Relaxed structures from a DFT study of interstitial H in amorphous In-Ga-Zn oxide (In:Ga:Zn = 5:1:3)

They can include metastable forms and reference structures, such as a clean host or a free molecule. Learned potentials proposed many of the starting structures, and made any amorphous part.

A periodic cell (Ga8HIn40O96Zn24, charge -1), relaxed in HSE06:
169
Lattice="12.9704 0 0 0 12.9704 0 0 0 12.9704" pbc="T T T"
O 5.811 4.327 0.046
O 10.893 7.021 0.059
O 7.545 11.513 0.089
O 10.376 2.802 0.251
O 0.288 4.482 0.26
In 11.148 4.915 0.547
Zn 12.207 11.257 0.483
O 10.593 10.126 0.573
Zn 4.124 4.369 0.927
O 2.958 5.995 1.039
O 5.902 8.933 1
O 11.063 12.858 1.006
O 2.298 0.678 1.139
O 7.533 1.648 1.088
In 1.175 2.699 1.114
In 7.522 4.438 1.121
Zn 4.334 0.713 1.154
In 4.074 7.81 1.15
In 2.823 11.118 1.267
Zn 7.546 7.918 1.545
O 4.753 11.789 1.501
Zn 9.327 2.173 1.748
O 2.631 9.134 1.666
In 6.559 10.762 1.807
O 0.718 11.24 1.779
In 0.585 9.012 2.141
O 7.324 6.191 2.248
Ga 10.196 9.81 2.265
O 10.523 5.357 2.515
O 12.927 1.778 2.644
O 8.446 9.32 2.649
O 8.168 3.503 2.8
O 4.506 4.359 2.823
O 0.672 7.018 2.818
In 11.417 0.261 2.925
O 4.888 1.323 2.941
O 1.864 3.784 2.894
In 1.419 0.144 3.042
Zn 6.92 1.594 2.961
O 7.007 12.419 3.03
In 2.406 5.839 3.116
O 11.543 8.839 3.091
O 4.317 7.128 3.159
Zn 5.75 5.74 3.363
O 10.37 11.284 3.416
O 9.746 1.294 3.465
O 2.957 11.796 3.475
In 11.783 6.532 3.722
In 3.626 2.754 3.795
In 4.948 12.322 3.865
In 8.896 5.072 4.035
O 5.57 10.286 4.005
In 8.657 12.383 4.187
O 0.858 9.691 4.339
O 12.79 12.44 4.269
In 0.451 2.969 4.435
O 2.071 1.521 4.492
O 12.306 4.681 4.694
In 4.827 8.446 4.672
In 8.649 8.832 4.715
O 6.848 5.135 4.822
In 11.914 10.451 4.761
O 9.73 6.901 4.856
O 7.299 1.446 4.968
O 6.859 7.994 5.043
Zn 2.297 10.908 5.022
O 2.208 6.251 5.193
In 1.396 8.108 5.538
O 8.056 10.76 5.481
In 9.927 1.924 5.613
O 4.498 3.066 5.659
O 12.485 7.185 5.702
O 3.298 9.389 5.75
O 9.979 12.827 5.702
O 8.952 3.72 5.794
O 12.051 1.991 5.886
In 6.624 3.287 5.857
O 10.323 9.485 5.909
Zn 6.2 10.634 6.026
O 5.193 12.418 5.997
O 1.495 3.628 6.247
In 0.078 0.227 6.275
O 4.704 7.135 6.379
In 0.152 5.244 6.534
In 6.694 6.51 6.48
Zn 10.769 7.633 6.484
O 1.95 12.168 6.493
Zn 6.812 0.452 6.654
O 12.325 11.251 6.697
Ga 3.114 3.076 6.866
Zn 3.209 6.095 6.907
In 9.627 11.242 6.967
Zn 3.727 12.708 7.395
O 6.728 4.692 7.526
O 1.458 8.908 7.491
O 6.877 2.096 7.729
O 9.809 1.869 7.838
O 5.735 9.905 7.812
O 7.898 12.244 7.833
O 2.987 1.582 7.899
Zn 8.507 3.432 7.882
In 3.676 9.22 7.881
O 3.535 4.501 8.032
O 1.343 6.231 8.014
In 1.006 10.912 7.961
O 11.877 4.502 8.094
O 7.68 7.393 8.094
O 0.164 0.873 8.41
O 11.129 7.611 8.354
In 11.722 2.473 8.451
O 10.515 11.885 8.678
Zn 5.257 4.62 8.808
O 2.978 11.055 8.759
O 4.33 7.59 9.033
Zn 6.213 8.234 9.027
O 4.985 12.84 8.989
In 0.484 7.942 9.087
Ga 1.687 1.606 9.18
In 6.589 11.389 9.238
O 9.227 4.458 9.348
Zn 1.942 4.845 9.267
In 9.245 0.409 9.389
Zn 6.016 1.489 9.359
Zn 7.917 5.942 9.385
Zn 9.825 8.568 9.469
In 11.051 5.773 9.575
O 0.972 3.22 9.733
O 0.178 10.154 9.692
O 8.41 10.024 9.887
H 7.766 9.322 10.13
O 7.358 0.244 10.322
O 4.941 2.914 10.336
O 6.283 5.366 10.255
In 11.526 11.248 10.313
O 10.694 1.843 10.367
O 9.363 6.91 10.42
O 2.092 8.502 10.359
In 3.813 11.928 10.543
Ga 3.416 7.297 10.621
O 2.589 0.904 10.695
O 12.486 7.036 10.658
O 2.621 5.657 10.868
O 5.463 10.75 10.892
O 10.749 9.392 11.041
In 9.507 3.467 11.244
Ga 6.253 3.898 11.308
O 11.329 4.53 11.287
O 9.916 12.332 11.316
O 7.616 2.689 11.395
Zn 12.941 3.471 11.396
Zn 1.368 9.89 11.45
Ga 3.781 2.123 11.561
In 6.114 8.843 11.701
O 12.68 12.188 11.762
Ga 11.878 8.19 11.995
O 4.388 7.736 12.093
In 9.107 10.507 12.135
O 2.492 11.371 12.106
Zn 1.377 0.16 12.233
In 11.257 0.917 12.243
Ga 9.219 6.933 12.235
O 4.948 0.887 12.31
In 7.107 0.562 12.375
O 0.228 1.819 12.393
Zn 1.826 5.427 12.557
O 8.884 5.152 12.689
O 8.233 8.396 12.705
O 2.959 3.187 12.825
O 0.196 9.136 12.89

A periodic cell (Ga8HIn40O96Zn24, charge -1), relaxed in r2SCAN:
169
Lattice="12.9704 0 0 0 12.9704 0 0 0 12.9704" pbc="T T T"
O 10.788 7.023 0.073
In 8.936 12.052 0.087
O 10.427 2.718 0.23
O 0.338 4.54 0.214
O 7.441 10.584 0.253
Zn 12.26 11.221 0.4
O 10.331 10.295 0.478
In 11.148 4.907 0.569
Zn 4.133 4.354 0.897
O 10.96 12.796 0.886
O 2.965 5.979 1.015
O 2.329 0.749 1.098
Zn 4.381 0.673 1.119
O 7.357 2.09 1.101
In 1.202 2.74 1.06
In 4.118 7.724 1.136
In 7.367 4.286 1.228
In 2.855 11.062 1.249
O 4.774 11.745 1.444
O 2.6 9.058 1.587
Zn 7.445 7.756 1.737
O 0.714 11.262 1.733
Zn 9.345 2.303 1.767
O 5.727 8.654 2.02
In 0.562 9.017 2.119
In 6.462 10.601 2.07
Ga 10.133 9.708 2.214
O 10.537 5.335 2.534
O 7.403 6.015 2.452
O 12.924 1.795 2.572
O 4.893 4.068 2.626
O 8.464 9.182 2.71
In 11.434 0.244 2.826
O 0.585 7.036 2.803
O 4.916 1.286 2.92
O 1.953 3.81 2.866
O 7.061 12.473 2.915
In 1.44 0.165 2.985
Zn 6.939 1.674 3.005
O 8.238 3.446 2.974
O 11.523 8.813 2.98
In 2.252 5.881 3.109
O 4.144 6.89 3.284
O 10.369 11.262 3.26
O 9.758 1.254 3.378
Zn 5.679 5.661 3.393
O 2.953 11.78 3.431
In 3.679 2.772 3.727
In 11.719 6.549 3.769
In 4.914 12.418 3.913
In 8.824 5.132 4.038
O 5.573 10.429 4.126
In 8.666 12.364 4.149
O 12.791 12.462 4.227
O 0.811 9.713 4.294
O 2.099 1.536 4.438
In 0.461 2.965 4.426
In 4.826 8.483 4.46
O 12.387 4.718 4.67
In 11.88 10.494 4.717
In 8.64 8.771 4.777
O 6.74 5.13 4.893
O 9.736 6.886 4.908
O 7.41 1.387 4.996
O 6.79 7.985 5.005
Zn 2.252 10.945 4.996
O 2.075 6.218 5.25
O 8.088 10.749 5.447
In 9.851 1.906 5.52
In 1.372 8.154 5.545
O 4.506 3.079 5.614
O 3.263 9.387 5.589
O 10.077 12.775 5.62
O 8.924 3.734 5.832
O 12.448 7.234 5.766
O 12.009 2.019 5.856
In 6.637 3.278 5.869
O 10.363 9.473 5.862
Zn 6.234 10.728 6.006
O 5.175 12.523 6.022
In 0.053 0.248 6.263
O 1.478 3.58 6.265
In 0.227 5.287 6.531
In 6.589 6.529 6.483
O 4.618 7.31 6.481
O 1.931 12.184 6.476
Zn 10.742 7.652 6.61
Zn 6.837 0.442 6.685
O 12.316 11.261 6.705
Ga 3.127 3.074 6.833
Zn 3.194 6.114 6.855
In 9.68 11.219 6.936
Zn 3.717 12.713 7.413
O 1.551 8.913 7.522
O 6.745 4.721 7.566
O 9.788 1.807 7.746
O 6.863 2.111 7.704
In 3.783 9.194 7.741
O 5.76 10.033 7.718
O 7.939 12.222 7.81
O 3.024 1.601 7.9
Zn 8.524 3.408 7.854
O 3.565 4.536 7.954
O 7.812 7.384 7.95
In 0.997 10.909 7.989
O 11.92 4.565 8.08
O 1.426 6.255 8.072
In 11.672 2.534 8.322
O 0.166 0.982 8.383
O 10.88 7.692 8.479
O 2.991 11.05 8.709
O 10.443 11.721 8.743
Zn 5.246 4.654 8.783
Zn 6.47 8.464 8.792
O 4.989 12.864 8.998
Ga 1.697 1.687 9.161
Zn 7.915 5.898 9.247
In 0.697 7.936 9.203
O 4.636 7.91 9.19
In 9.281 0.416 9.341
Zn 5.973 1.55 9.328
O 9.254 4.429 9.293
Zn 2.144 4.949 9.349
In 6.64 11.418 9.275
In 11.015 5.826 9.548
Zn 9.431 8.536 9.636
O 0.173 10.083 9.74
O 1.182 3.338 9.816
O 7.711 9.507 9.961
O 7.369 0.344 10.244
O 6.235 5.56 10.166
O 10.708 1.927 10.274
O 4.918 3.027 10.286
In 11.407 11.061 10.409
O 9.259 6.775 10.5
In 3.793 11.912 10.499
O 2.215 8.504 10.56
O 2.594 0.915 10.66
O 12.57 6.967 10.652
Ga 3.746 7.506 10.745
O 2.952 5.809 10.888
O 5.457 10.776 10.884
In 9.505 3.499 11.234
O 10.603 9.267 11.173
O 7.524 2.874 11.264
Zn 0 3.568 11.337
Ga 6.18 4.133 11.264
O 11.328 4.571 11.29
O 9.976 12.441 11.262
Ga 3.734 2.207 11.483
Zn 1.34 9.92 11.491
O 12.695 12.173 11.711
In 6.573 9.271 11.839
Ga 11.839 8.062 11.938
In 11.35 0.984 12.12
O 2.484 11.395 12.102
Zn 1.406 0.174 12.2
O 4.784 8.074 12.161
O 4.926 1.036 12.292
In 7.065 1.017 12.279
O 0.283 1.856 12.31
Ga 9.073 6.74 12.307
Zn 1.938 5.386 12.437
H 10.24 9.732 12.595
O 2.916 3.305 12.726
O 8.909 4.96 12.834
O 7.734 7.803 12.814
O 5.773 4.636 12.938
O 0.016 9.209 12.875

A periodic cell (Ga8HIn40O96Zn24, charge -1), relaxed in HSE06:
169
Lattice="12.9704 0 0 0 12.9704 0 0 0 12.9704" pbc="T T T"
O 10.797 7.016 0.046
In 8.918 12.056 0.058
O 10.435 2.718 0.221
O 0.343 4.53 0.213
O 7.437 10.574 0.26
Zn 12.258 11.227 0.403
O 10.32 10.308 0.482
In 11.157 4.912 0.558
Zn 4.157 4.354 0.911
O 10.972 12.798 0.893
O 2.995 5.991 1.033
O 2.316 0.749 1.108
Zn 4.369 0.668 1.129
O 7.351 2.114 1.133
In 1.204 2.737 1.063
In 4.117 7.749 1.139
In 7.405 4.298 1.229
In 2.836 11.069 1.248
O 4.747 11.738 1.454
O 2.59 9.068 1.561
Zn 7.458 7.765 1.717
O 0.718 11.251 1.734
Zn 9.344 2.291 1.76
O 5.744 8.663 1.962
In 0.567 9.017 2.119
In 6.434 10.604 2.057
Ga 10.147 9.715 2.216
O 7.409 6.022 2.442
O 10.585 5.354 2.519
O 12.933 1.797 2.572
O 4.862 4.08 2.663
O 8.492 9.169 2.712
In 11.44 0.257 2.824
O 0.616 7.047 2.825
O 4.891 1.273 2.938
O 1.955 3.821 2.868
O 7.038 12.444 2.941
In 1.441 0.175 2.991
Zn 6.919 1.663 3.005
O 8.301 3.485 2.956
O 11.545 8.826 2.961
In 2.281 5.887 3.119
O 4.161 6.92 3.29
O 10.377 11.265 3.266
O 9.752 1.232 3.376
Zn 5.694 5.666 3.39
O 2.94 11.788 3.439
In 3.673 2.769 3.742
In 11.749 6.54 3.767
In 4.904 12.401 3.912
In 8.84 5.146 4.031
O 5.541 10.404 4.12
In 8.67 12.348 4.126
O 12.789 12.465 4.214
O 0.798 9.706 4.319
O 2.088 1.548 4.433
In 0.464 2.976 4.418
In 4.822 8.467 4.517
O 12.399 4.72 4.683
In 11.883 10.511 4.719
In 8.641 8.77 4.764
O 6.768 5.131 4.891
O 9.743 6.891 4.882
O 7.369 1.42 4.976
O 6.799 7.99 5.021
Zn 2.249 10.934 4.997
O 2.089 6.239 5.247
O 8.084 10.742 5.429
In 9.867 1.902 5.516
O 4.503 3.087 5.619
In 1.36 8.148 5.556
O 3.254 9.377 5.616
O 10.024 12.782 5.622
O 12.015 1.994 5.796
O 8.938 3.711 5.828
O 12.452 7.217 5.769
O 10.36 9.491 5.847
In 6.639 3.284 5.863
Zn 6.232 10.728 5.999
O 5.172 12.517 6.009
In 0.07 0.262 6.255
O 1.487 3.596 6.251
In 0.224 5.276 6.542
In 6.594 6.517 6.479
O 4.633 7.297 6.48
O 1.922 12.182 6.48
Zn 10.747 7.666 6.591
Zn 6.833 0.453 6.666
O 12.318 11.292 6.698
Ga 3.126 3.083 6.834
Zn 3.197 6.113 6.857
In 9.647 11.225 6.922
Zn 3.717 12.722 7.41
O 6.74 4.71 7.546
O 1.538 8.912 7.526
O 6.863 2.111 7.699
In 3.772 9.215 7.75
O 5.742 10.04 7.715
O 9.809 1.785 7.756
Zn 8.532 3.391 7.843
O 7.909 12.207 7.798
O 3.012 1.609 7.893
O 3.568 4.535 7.961
O 7.767 7.365 7.963
In 0.984 10.901 7.972
O 11.927 4.547 8.091
O 1.419 6.256 8.071
O 0.168 1.022 8.37
In 11.655 2.534 8.367
O 10.814 7.662 8.458
O 2.97 11.047 8.707
O 10.393 11.676 8.744
Zn 5.262 4.614 8.783
Zn 6.444 8.47 8.788
O 4.978 12.853 9.007
Ga 1.703 1.7 9.167
Zn 7.914 5.882 9.247
In 0.734 7.938 9.216
O 4.599 7.924 9.184
In 9.28 0.397 9.343
Zn 5.99 1.528 9.33
O 9.26 4.411 9.29
In 6.631 11.418 9.277
Zn 2.151 4.955 9.353
In 11.008 5.828 9.535
Zn 9.411 8.527 9.647
O 0.164 10.094 9.719
O 1.199 3.342 9.837
O 7.683 9.501 9.968
O 7.382 0.337 10.241
O 6.244 5.52 10.169
O 10.708 1.918 10.286
O 4.936 3.008 10.301
In 11.401 11.057 10.398
O 9.259 6.757 10.497
In 3.784 11.889 10.486
O 12.547 6.996 10.615
O 2.209 8.527 10.576
O 2.605 0.921 10.662
Ga 3.735 7.524 10.752
O 2.924 5.839 10.895
O 5.451 10.774 10.878
In 9.521 3.499 11.235
O 10.599 9.277 11.163
O 7.551 2.867 11.292
Zn 0.001 3.559 11.35
Ga 6.197 4.11 11.277
O 11.333 4.575 11.278
O 9.998 12.436 11.254
Ga 3.75 2.199 11.499
Zn 1.314 9.942 11.493
O 12.693 12.16 11.704
In 6.57 9.276 11.848
Ga 11.829 8.073 11.92
In 11.347 0.974 12.13
O 2.489 11.403 12.098
Zn 1.403 0.177 12.189
O 4.781 8.08 12.16
In 7.088 1.027 12.305
O 4.955 1.065 12.325
O 0.273 1.847 12.324
Ga 9.08 6.735 12.298
Zn 1.964 5.382 12.469
H 10.235 9.744 12.615
O 2.929 3.299 12.742
O 8.929 4.96 12.833
O 7.745 7.801 12.793
O 0.004 9.206 12.871
O 5.799 4.607 12.954

A periodic cell (Ga8In40O96Zn24), relaxed in r2SCAN:
168
Lattice="12.9704 0 0 0 12.9704 0 0 0 12.9704" pbc="T T T"
O 5.792 4.279 0.046
O 10.827 7.013 0.05
O 7.317 11.397 0.086
O 10.382 2.803 0.219
O 0.315 4.514 0.194
Zn 12.483 10.905 0.345
In 11.142 4.906 0.528
O 10.698 10.142 0.658
Zn 4.097 4.389 0.878
O 2.981 6.04 0.936
O 10.394 0.091 0.98
O 7.485 1.663 1.033
In 4.154 7.806 1.049
O 2.28 0.635 1.124
In 1.148 2.704 1.082
In 7.536 4.244 1.111
Zn 4.311 0.743 1.153
O 5.936 8.949 1.192
In 2.845 11.124 1.275
O 4.759 11.835 1.544
O 2.654 9.11 1.558
Zn 9.37 1.98 1.678
Zn 7.508 7.785 1.65
O 0.701 11.185 1.82
In 6.505 10.724 2.026
In 0.665 8.922 2.208
O 7.381 6.02 2.292
Ga 10.248 9.635 2.321
O 12.85 1.665 2.548
O 10.516 5.32 2.508
O 8.481 9.229 2.658
In 11.381 0.104 2.819
O 8.177 3.343 2.83
O 4.367 4.428 2.815
O 0.684 6.927 2.798
O 4.907 1.385 2.922
O 1.779 3.749 2.866
In 1.387 0.11 3.038
Zn 6.974 1.608 2.991
O 7.035 12.461 3.049
In 2.456 5.814 3.065
O 4.329 7.143 3.11
O 11.603 8.72 3.123
Zn 5.728 5.726 3.336
O 10.378 11.196 3.384
O 9.772 1.209 3.477
O 2.938 11.769 3.497
In 3.566 2.762 3.784
In 11.774 6.483 3.754
In 4.903 12.412 3.894
In 8.863 5.028 3.986
O 5.542 10.336 4.046
In 8.672 12.339 4.243
O 12.752 12.396 4.263
In 0.39 2.931 4.413
O 0.888 9.652 4.351
O 2.02 1.495 4.477
O 12.264 4.641 4.722
In 4.81 8.437 4.669
O 6.786 5.036 4.784
In 8.654 8.75 4.757
In 11.937 10.409 4.798
O 9.729 6.839 4.892
O 6.837 7.884 4.883
O 7.376 1.363 5.022
Zn 2.311 10.889 5.068
O 2.207 6.213 5.165
O 8.052 10.69 5.492
In 9.881 1.878 5.562
O 4.489 3.002 5.64
In 1.41 8.076 5.602
O 12.482 7.164 5.747
O 10.042 12.751 5.731
O 8.926 3.7 5.786
O 3.297 9.363 5.788
O 12.019 1.994 5.918
In 6.612 3.22 5.858
O 10.352 9.422 5.902
Zn 6.176 10.688 5.996
O 5.161 12.468 6.011
O 1.504 3.588 6.218
In 0.045 0.214 6.272
In 6.71 6.442 6.399
O 4.723 7.106 6.375
In 0.185 5.219 6.542
O 1.924 12.16 6.505
Zn 10.753 7.575 6.577
Zn 6.82 0.4 6.702
Zn 3.238 6.031 6.819
O 12.29 11.237 6.752
Ga 3.115 3.04 6.865
In 9.665 11.158 6.986
Zn 3.707 12.683 7.431
O 6.742 4.669 7.529
O 1.449 8.938 7.532
O 6.861 2.061 7.741
O 5.699 9.97 7.725
O 9.758 1.815 7.78
Zn 8.501 3.408 7.84
O 3 1.562 7.921
O 7.845 7.333 7.924
O 7.907 12.182 7.852
O 3.561 4.493 7.992
O 1.409 6.242 8.004
In 3.67 9.213 7.967
In 0.974 10.939 8.03
O 11.91 4.507 8.106
O 0.143 0.896 8.42
In 11.665 2.478 8.37
O 11.061 7.657 8.447
Zn 6.466 8.392 8.743
Zn 5.255 4.657 8.785
O 2.958 11.088 8.785
O 10.421 11.741 8.777
O 4.987 12.809 9.011
O 4.651 7.713 9.076
In 0.512 7.92 9.111
Ga 1.667 1.639 9.172
In 9.215 0.407 9.341
Zn 5.957 1.487 9.338
O 9.235 4.423 9.287
Zn 2.059 4.922 9.304
Zn 7.907 5.89 9.274
In 6.597 11.314 9.285
In 11.033 5.804 9.556
Zn 9.45 8.581 9.649
O 1.123 3.292 9.788
O 0.214 10.143 9.803
O 7.64 9.456 9.978
O 6.278 5.404 10.225
O 7.327 0.2 10.318
O 10.68 1.867 10.296
O 4.902 2.92 10.322
O 2.288 8.471 10.272
O 9.282 6.807 10.437
In 11.444 11.118 10.407
Ga 3.717 7.357 10.633
In 3.784 11.968 10.575
O 2.53 0.887 10.692
O 12.582 6.962 10.693
O 2.856 5.722 10.874
O 5.372 10.701 10.908
O 10.661 9.306 11.033
In 9.485 3.474 11.196
O 7.559 2.693 11.332
Zn 12.96 3.531 11.338
Ga 6.211 3.939 11.279
O 11.319 4.536 11.26
O 9.911 12.463 11.289
Zn 1.491 9.772 11.409
Ga 3.704 2.146 11.518
Ga 11.815 8.134 11.931
In 6.456 9.269 11.938
O 12.562 12.193 11.894
O 4.775 7.882 12.027
O 2.434 11.351 12.117
Zn 1.34 0.14 12.231
In 11.261 1 12.209
Ga 9.133 6.843 12.247
In 6.956 0.691 12.291
O 4.827 0.838 12.258
O 0.225 1.828 12.343
Zn 1.828 5.475 12.45
O 8.871 5.048 12.694
O 2.931 3.184 12.82
O 8.025 8.146 12.778
O 0.203 9.066 12.822
In 9.325 11.471 12.963
